Relaxed surfaces of AgBa2ScO4 (P4/mmm)

Miller indices refer to the conventional cell with roughly a = 4.2 Å, c = 8.5 Å. A slab's termination, or an adsorbate's site, needn't be the most stable one. Unless it was free, the lattice is the bulk crystal's, which may come from another functional.

A (110) slab (4 Ag, 8 Ba, 16 O and 4 Sc atoms), relaxed in r2SCAN+rVV10:
32
Lattice="5.8043 0 0 0 8.3771 0 0 0 27.4086" pbc="T T F"
O 1.089 4.189 8.332
Ba 0.038 2.258 9.404
Sc 2.737 4.189 9.422
Ba 0.038 6.119 9.404
Ag 2.939 0 9.469
O 2.958 2.035 9.518
O 2.958 6.342 9.518
O 4.581 4.189 10.532
O 1.663 4.189 11.058
Ag 0.008 0 12.246
O 0.01 2.011 12.227
O 0.01 6.366 12.227
Ba 2.914 2.273 12.276
Sc 5.785 4.189 12.251
Ba 2.914 6.104 12.276
O 4.192 4.189 13.534
O 1.29 4.189 13.874
Ba 0.012 2.273 15.133
Ba 0.012 6.104 15.133
Ag 2.911 0 15.163
O 2.912 2.011 15.181
Sc 2.882 4.189 15.158
O 2.912 6.366 15.181
O 4.565 4.189 16.351
O 1.679 4.189 16.877
Ag 0.037 0 17.939
O 0.055 2.035 17.891
O 0.055 6.342 17.891
Ba 2.94 2.258 18.005
Sc 5.639 4.189 17.986
Ba 2.94 6.119 18.005
O 3.991 4.189 19.077

A (101) slab (6 Ag, 12 Ba, 24 O and 6 Sc atoms), relaxed in r2SCAN+rVV10:
48
Lattice="4.1043 0 0 0 18.657 0 0 0 26.857" pbc="T T F"
O 2.052 3.532 7.615
Sc 0 3.948 7.951
Ba 2.052 1.118 9.017
O 0 5.557 9.014
Ba 2.052 10.29 9.218
O 0 2.779 9.509
O 0 11.751 9.627
O 0 14.998 9.596
Ag 0 7.354 9.885
Ag 0 16.884 10.015
Ba 2.052 13.825 10.322
O 0 0.18 10.532
Ba 2.052 4.565 10.558
O 0 9.119 10.806
Sc 0 1.983 11.547
O 2.052 2.06 11.475
O 2.052 11.155 11.633
Sc 0 11.322 11.634
O 0 3.998 12.386
O 0 13.156 12.637
Ba 2.052 18.012 12.621
Ba 2.052 8.669 12.686
O 0 1.109 13.362
Ag 0 5.717 13.429
Ag 0 15.046 13.429
O 0 10.325 13.495
Ba 2.052 2.765 14.171
Ba 2.052 12.079 14.236
O 0 16.935 14.22
O 0 7.436 14.471
Sc 0 0.112 15.223
O 2.052 0.279 15.224
Sc 0 9.451 15.31
O 2.052 9.374 15.382
O 0 2.315 16.051
Ba 2.052 6.869 16.299
O 0 11.254 16.325
Ba 2.052 16.266 16.535
Ag 0 13.207 16.842
Ag 0 4.08 16.972
O 0 18.34 17.23
O 0 8.655 17.348
O 0 15.093 17.261
Ba 2.052 1.144 17.639
O 0 5.877 17.843
Ba 2.052 10.316 17.84
Sc 0 7.486 18.906
O 2.052 7.902 19.242

A (210) slab (12 Ag, 24 Ba, 48 O and 12 Sc atoms), relaxed in r2SCAN+rVV10:
96
Lattice="9.1774 0 0 0 16.7542 0 0 0 26.8129" pbc="T T F"
O 5.131 4.291 7.979
Ba 0.791 10.906 8.141
Ba 1.066 2.241 8.233
O 3.443 10.722 8.307
O 4.356 14.372 8.329
O 8.204 3.859 8.829
Ag 3.694 8.762 8.816
Ag 3.785 16.277 8.762
O 8.073 12.388 8.917
Sc 3.632 12.639 8.896
Sc 3.652 4.921 8.972
O 3.331 1.416 9.187
Ba 6.037 2.473 9.391
O 3.966 6.858 9.378
O 1.87 4.171 9.529
Ba 6.66 5.922 9.451
O 1.842 12.685 9.702
Ba 6.526 14.423 9.765
Ba 6.541 10.642 9.99
Sc 0.01 4.223 10.519
O 0.118 10.33 10.535
O 4.725 12.472 10.505
Ag 0.046 8.319 10.631
O 0.22 1.982 10.695
O 4.492 4.284 10.682
Sc 9.148 12.754 10.661
Ag 9.172 -0.001 10.775
O 9.094 6.337 10.773
O 9.039 14.768 10.929
Ba 2.797 2.322 11.532
O 7.338 4.204 11.54
Ba 2.698 10.726 11.626
O 7.367 12.486 11.648
Ba 2.703 6.154 11.74
Ba 2.67 14.5 11.713
O 5.494 14.735 12.345
Ag 5.522 0.002 12.419
O 0.985 4.186 12.447
O 5.503 10.37 12.449
O 5.497 2.019 12.525
Sc 5.523 4.22 12.453
Ag 5.508 8.354 12.502
O 0.928 12.551 12.474
Sc 5.515 12.627 12.517
O 5.488 6.361 12.642
Ba 8.27 2.332 13.239
Ba 8.222 6.027 13.34
O 3.633 12.567 13.293
O 3.709 4.187 13.52
Ba 8.297 10.727 13.473
Ba 8.25 14.422 13.574
O 1.854 10.393 14.171
Sc 1.827 4.127 14.296
O 6.414 4.203 14.339
Ag 1.834 8.401 14.311
O 1.845 14.735 14.288
O 1.839 6.384 14.363
Sc 1.819 12.534 14.36
O 6.357 12.568 14.366
Ag 1.82 16.752 14.394
O 1.848 2.019 14.468
Ba 4.672 2.254 15.1
Ba 4.639 10.6 15.072
O 9.153 4.269 15.164
Ba 4.644 6.028 15.187
O 0.004 12.55 15.273
Ba 4.545 14.432 15.281
O 7.48 1.986 15.884
Ag 7.347 0.001 16.038
O 7.425 10.417 16.04
O 2.85 12.47 16.131
O 7.122 14.772 16.118
Sc 7.372 4 16.152
Ag 7.296 8.435 16.182
O 2.616 4.282 16.307
O 7.224 6.424 16.278
Sc 7.332 12.531 16.294
Ba 0.801 6.112 16.823
Ba 0.816 2.332 17.047
O 5.5 4.069 17.111
O 5.472 12.583 17.284
O 3.376 9.896 17.435
Ba 0.682 10.832 17.362
Ba 1.305 14.281 17.422
O 4.011 15.338 17.626
Sc 3.69 11.833 17.841
Sc 3.71 4.115 17.917
O 8.447 4.366 17.896
Ag 3.648 7.992 17.997
O 8.316 12.896 17.984
Ag 3.557 0.478 18.051
O 2.986 2.382 18.484
O 3.899 6.032 18.506
Ba 6.275 14.513 18.58
Ba 6.551 5.848 18.672
O 2.211 12.463 18.834

A (102) slab (8 Ag, 16 Ba, 32 O and 8 Sc atoms), relaxed in r2SCAN+rVV10:
64
Lattice="8.2085 0 0 0 11.7284 0 0 0 27.6484" pbc="T T F"
O 0 0.936 8.299
O 0 7.02 8.653
O 4.104 6.817 8.877
O 2.105 3.026 9.135
O 6.104 3.026 9.135
Sc 0 2.585 9.211
Ba 1.96 5.71 9.265
Ba 6.248 5.71 9.265
Sc 4.104 3.001 9.6
Ba 1.963 11.673 9.555
Ba 6.245 11.673 9.555
Ag 0 8.663 9.719
Ag 4.104 8.538 9.821
O 4.104 1.39 10.62
O 0 1.602 10.929
O 4.104 10.249 10.894
O 0 10.344 10.861
O 4.104 4.351 11.042
O 0 4.52 11.022
Ba 1.961 2.868 12.19
Ba 6.247 2.868 12.19
O 2.048 0.141 12.334
Sc 4.104 0.083 12.299
O 6.16 0.141 12.334
Ag 4.104 5.918 12.345
Sc 0 0.088 12.361
Ag 0 5.964 12.428
Ba 2.047 9.04 12.566
Ba 6.162 9.04 12.566
O 4.104 7.394 13.728
O 4.104 1.717 13.761
O 0 10.401 13.835
O 4.104 10.422 13.814
O 0 1.7 13.921
O 0 7.378 13.888
Ba 2.058 0.054 15.082
Ba 6.151 0.054 15.082
Ag 4.104 3.13 15.22
Ag 0 3.177 15.304
Sc 0 9.011 15.349
O 2.056 8.953 15.314
Sc 4.104 9.006 15.287
O 6.152 8.953 15.314
Ba 2.143 6.227 15.458
Ba 6.065 6.227 15.458
O 4.104 4.574 16.626
O 0 4.743 16.606
O 4.104 7.492 16.719
O 4.104 10.479 16.788
O 0 10.574 16.754
O 0 7.704 17.029
Ag 0 0.557 17.828
Ag 4.104 0.432 17.93
Sc 0 6.094 18.049
Ba 2.141 9.15 18.094
Ba 6.067 9.15 18.094
Ba 2.144 3.385 18.383
Ba 6.065 3.385 18.383
Sc 4.104 6.509 18.437
O 2 6.069 18.513
O 6.209 6.069 18.513
O 0 2.278 18.771
O 4.104 2.074 18.995
O 4.104 8.158 19.349

A (001) slab (4 Ag, 8 Ba, 16 O and 4 Sc atoms), relaxed in r2SCAN+rVV10:
32
Lattice="4.1043 0 0 0 8.2085 0 0 0 32.5542" pbc="T T F"
Ag 0 0 7.759
O 0 0 9.741
O 0 4.104 9.962
Ba 2.052 2.135 10.181
Ba 2.052 6.074 10.181
O 2.052 0 11.971
Sc 0 4.104 11.991
Sc 0 0 12.13
O 0 2.04 12.068
O 2.052 4.104 12.141
O 0 6.168 12.068
Ba 2.052 2.098 13.924
Ba 2.052 6.111 13.924
O 0 0 14.219
O 0 4.104 14.324
Ag 0 0 16.233
Ag 0 4.104 16.322
O 0 0 18.23
O 0 4.104 18.335
Ba 2.052 2.007 18.631
Ba 2.052 6.202 18.631
O 2.052 0 20.413
Sc 0 4.104 20.425
O 0 2.064 20.486
O 0 6.145 20.486
Sc 0 0 20.563
O 2.052 4.104 20.583
Ba 2.052 1.97 22.374
Ba 2.052 6.239 22.374
O 0 0 22.592
O 0 4.104 22.814
Ag 0 4.104 24.795

A (101) slab (10 Ag, 20 Ba, 40 O and 10 Sc atoms), relaxed in r2SCAN+rVV10 with the first 28 atoms held:
80
Lattice="4.1043 0 0 0 18.657 0 0 0 34.2284" pbc="T T F"
Ba 2.052 2.72 14.245
Ba 2.052 12.049 14.245
O 0 7.519 14.311
O 0 16.848 14.311
Sc 0 0.15 15.271
O 2.052 0.15 15.271
Sc 0 9.478 15.271
O 2.052 9.478 15.271
O 0 2.109 16.231
O 0 11.438 16.231
Ba 2.052 6.908 16.297
Ba 2.052 16.237 16.297
Ag 0 3.911 17.114
O 0 8.575 17.114
Ag 0 13.24 17.114
O 0 17.904 17.114
Ba 2.052 0.914 17.931
Ba 2.052 10.243 17.931
O 0 5.713 17.997
O 0 15.042 17.997
Sc 0 7.673 18.957
O 2.052 7.673 18.957
Sc 0 17.001 18.957
O 2.052 17.001 18.957
O 0 0.303 19.917
O 0 9.632 19.917
Ba 2.052 5.102 19.983
Ba 2.052 14.431 19.983
O 2.052 3.48 7.688
Sc 0 3.9 8.016
Ba 2.052 1.08 9.086
O 0 5.498 9.089
Ba 2.052 10.295 9.168
O 0 15.018 9.515
O 0 2.732 9.577
O 0 11.774 9.561
Ag 0 7.336 9.886
Ag 0 16.871 10.037
Ba 2.052 13.811 10.24
O 0 0.145 10.638
Ba 2.052 4.551 10.625
O 0 9.136 10.725
Sc 0 1.969 11.606
O 2.052 2.034 11.553
O 2.052 11.184 11.561
Sc 0 11.352 11.585
O 0 3.945 12.488
O 0 13.196 12.544
Ba 2.052 8.708 12.641
Ba 2.052 17.99 12.65
O 0 1.09 13.429
Ag 0 5.734 13.413
O 0 10.385 13.432
Ag 0 15.029 13.381
Ag 0 2.089 20.815
O 0 6.732 20.8
Ag 0 11.45 20.847
O 0 16.095 20.797
Ba 2.052 8.49 21.579
Ba 2.052 17.772 21.588
O 0 3.878 21.74
O 0 13.283 21.685
Sc 0 5.853 22.622
Sc 0 15.127 22.644
O 2.052 5.788 22.675
O 2.052 15.296 22.667
O 0 17.344 23.503
Ba 2.052 3.271 23.603
O 0 7.677 23.591
Ba 2.052 12.668 23.988
Ag 0 9.608 24.192
Ag 0 0.486 24.342
O 0 5.091 24.651
O 0 11.461 24.713
O 0 14.706 24.667
O 0 2.324 25.139
Ba 2.052 6.742 25.142
Ba 2.052 16.184 25.061
Sc 0 3.922 26.212
O 2.052 4.342 26.54

A (110) slab (6 Ag, 12 Ba, 24 O and 6 Sc atoms), relaxed in r2SCAN+rVV10 with the first 18 atoms held:
48
Lattice="5.8043 0 0 0 8.3771 0 0 0 33.2129" pbc="T T F"
O 1.451 4.189 13.704
O 4.353 4.189 13.704
Ag 2.902 0 15.155
O 2.902 2.007 15.155
Ba 0 2.332 15.155
Sc 2.902 4.189 15.155
Ba 0 6.045 15.155
O 2.902 6.37 15.155
O 1.451 4.189 16.606
O 4.353 4.189 16.606
Ag 0 0 18.058
O 0 2.007 18.058
Ba 2.902 2.332 18.058
Sc 0 4.189 18.058
Ba 2.902 6.045 18.058
O 0 6.37 18.058
O 1.451 4.189 19.509
O 4.353 4.189 19.509
O 1.054 4.189 8.3
Ba 0.026 2.266 9.416
Sc 2.715 4.189 9.375
Ba 0.026 6.111 9.416
Ag 2.929 0 9.451
O 2.952 2.037 9.491
O 2.952 6.34 9.491
O 4.521 4.189 10.59
O 1.613 4.189 10.976
O 0.012 2.011 12.248
Sc 0.006 4.189 12.25
O 0.012 6.366 12.248
Ag 0.018 0 12.273
Ba 2.924 2.309 12.267
Ba 2.924 6.068 12.267
Ag 2.92 0 20.94
Ba 0.022 2.309 20.946
Ba 0.022 6.068 20.946
O 2.914 2.011 20.965
Sc 2.909 4.189 20.963
O 2.914 6.366 20.965
O 4.515 4.189 22.237
O 1.619 4.189 22.623
O 0.05 2.037 23.721
O 0.05 6.34 23.721
Ag 0.027 0 23.762
Ba 2.928 2.266 23.797
Sc 5.618 4.189 23.838
Ba 2.928 6.111 23.797
O 3.956 4.189 24.913
